Crystal record: LaAlSn2 (P-3m1)

LaAlSn2 was built from LaAlGe2 (P-3m1; itself a constructed crystal) by replacing Ge by Sn.

How was it computed?
PBEsol: plane-wave DFT (our DFT code), gave the structure
HSE06: hybrid DFT (our DFT code), relaxed for itself

Computing times, on virtual CPUs of a shared AMD EPYC server
Method | k-points | One run
PBEsol (our DFT code) | 10×10×4 | 44 s on 1 CPU
r2SCAN (our DFT code) | 10×10×4 | 56 s on 1 CPU
HSE06 (our DFT code) | 8×8×3 | 33 s on 6 CPUs
One run is the wall time to compute the 8-atom cell from scratch, at fixed geometry with those k-points, plus any analysis of its bands, orbitals and charges, which differs between methods.

PBEsol: This metal's shear constants change too much with the k-mesh or smearing to give. The resistivity is only the part that phonons cause in a perfect, ordered crystal, by the Boltzmann equation with harmonic phonons and no thermal expansion. In tests, half of 74 compounds measured 1.1 to 2 times r2SCAN's value, or 1.2 to 2.1 times PBEsol's, in part from their defects. A quarter measured more, carbides often several times as much, and a few about a third less than was computed. The mean over directions is the inverse of the mean conductivity, and is near a polycrystal's value. HSE06 tends to make a metal's bands too wide and its moments too large, so a GGA is often nearer to measurement.

What does the calculation predict?
Formation energy (eV/atom): PBEsol gives −0.420, HSE06 gives −0.449
Volume per atom (Å³): PBEsol gives 27.28, HSE06 gives 28.11
Resistivity from phonons at 300 K (mean over directions), in μΩ cm: PBEsol gives 83.0
Bulk modulus (GPa): PBEsol gives 57

It has no band gap in PBEsol. It has none in HSE06 either. TM in the program VASP has no result, as its relaxation didn't settle in 14 steps.

What is known of its stability?
At 0 K, PBEsol finds no imaginary vibration in a supercell of 256 atoms, though r2SCAN in our DFT code finds an imaginary vibration in a supercell of 256 atoms, which may only come from too few k-points.

Where are the atoms?
The crystal is trigonal (P-3m1). Its primitive cell in JSON:
{"lattice_angstrom": [[4.8027, 0.0, 0.0], [-2.4014, 4.1593, 0.0], [0.0, 0.0, 10.9262]], "species": ["Al", "Al", "Sn", "Sn", "Sn", "Sn", "La", "La"], "fractional": [[0.3333, 0.6667, 0.3853], [0.6667, 0.3333, 0.6147], [0.3333, 0.6667, 0.0252], [0.6667, 0.3333, 0.9748], [0.3333, 0.6667, 0.6366], [0.6667, 0.3333, 0.3634], [0.0, 0.0, 0.1912], [0.0, 0.0, 0.8088]]}